Relaxed crystal structures

MgCrFe2B4 (Pmmm), relaxed in PBEsol:
{"group": "Pmmm", "cell": {"a": 2.85, "b": 2.906, "c": 8.586}, "sites": [["Mg", "1a", 0, 0, 0], ["Cr", "1d", 0.5, 0, 0.5], ["Fe", "2t", 0.5, 0.5, 0.231], ["B", "2q", 0, 0, 0.2859], ["B", "2r", 0, 0.5, 0.399]]}
